Relaxed point defects in VNb4Si3 (P-31m)

Each is one defect in a periodic cell, named by the atoms that it adds and removes. Nearby atoms may have rearranged, and its site needn't be the most stable one. Unless it was free, the lattice is the bulk crystal's, which may come from another functional.

One interstitial He atom (HeNb8Si6V2), relaxed in r2SCAN with the lattice free:
17
Lattice="0 0 -5.143 -3.7553 -6.5043 -5.1431 -3.7553 6.5043 -5.143" pbc="T T T"
Nb -6.496 -1.726 -11.676
Nb -6.496 1.695 -11.676
He -7.483 -0.015 -11.627
Si -5.2 -3.969 -11.542
Si -5.2 3.938 -11.542
Si -5.979 -2.621 -9.173
Si -2.981 -0.015 -9.173
Si -5.979 2.59 -9.173
Nb -4.643 -4.935 -9.054
Nb -5.653 -0.015 -9.054
Nb -4.643 4.904 -9.054
Nb -3.728 -2.184 -7.783
Nb -3.728 2.153 -7.783
Nb -1.948 -0.015 -6.533
Si -4.538 -0.015 -6.399
V -3.728 -2.184 -5.214
V -3.728 2.153 -5.214
